Na4CsI5 (Immm)

This crystal was derived from Na4LiI5 (Immm; itself a constructed crystal) by replacing Li by Ag, then replacing Ag by Cs.

How was it computed?
Our DFT code relaxed the cell in HSE06, with our DFT code's soft PAW datasets, plane waves to 420 eV, Gaussian smearing of 0.02 eV, and energies, forces and stresses corrected to twice the k-points along each axis by r2SCAN's change. A copy was also relaxed with r2SCAN (our DFT code) and the machine-learned potential PET-MAD-S 1.6.

Computing times, on virtual CPUs of a shared AMD EPYC server
Method | k-points | One run
HSE06 (our DFT code) | 4×4×4 | 73 s on 4 CPUs
r2SCAN (our DFT code) | 5×5×5 | 1.7 min on 1 CPU
r2SCAN+D4 (our DFT code) | 5×5×5 | 84 s on 2 CPUs
B3PW91 (VASP) | 3×3×3 | not given
PET-MAD-S 1.6 | n/a | under 1 s on 1 CPU
One run is the wall time to compute the 10-atom cell from scratch, at fixed geometry with those k-points, plus any analysis of its bands, orbitals and charges, which differs between methods. Semilocal runs correct the energies, forces and stresses of HSE06 (our DFT code) for a coarse k-mesh, and a single run's time leaves them out.

A machine-learned potential finds that this structure, once disturbed, distorts and gains at least 23 meV per atom. Spin-orbit coupling is left out of the properties listed below, though the crystal holds I. The formation energy's elemental references include the I2 molecule. The HSE06 k-mesh is coarse, which can put its gap about 0.05 eV off.

Where are the atoms?
The crystal is orthorhombic, Immm (No. 71), with a = 4.676 Å, b = 7.091 Å, c = 24.040 Å. Its sites are Cs 2a (0, 0, 0); Na 4i (0, 0, 0.2087), 4i (0, 0, 0.3940); I 2d (0, 1/2, 0), 4j (1/2, 0, 0.1207), 4j (0, 1/2, 0.1970).

What does the calculation predict?
Band gap (eV): HSE06 gives 4.36, r2SCAN gives 4.08
Formation energy (eV/atom): HSE06 gives −1.484, r2SCAN gives −1.608, PET-MAD-S 1.6 gives −1.609
Volume per atom (Å³): HSE06 gives 39.86, r2SCAN gives 39.38, PET-MAD-S 1.6 gives 38.63
Harmonic-mean electron mass (m_e): r2SCAN gives 0.318
Harmonic-mean hole mass (m_e): r2SCAN gives 1.19
Highest TO phonon at Γ (cm⁻¹): HSE06 gives 153, r2SCAN gives 158, PET-MAD-S 1.6 gives 158

In HSE06 the gap is direct.

What is known of its stability?
At 0 K, HSE06 finds it unstable, with imaginary vibration at the zone centre (down to 35i cm⁻¹).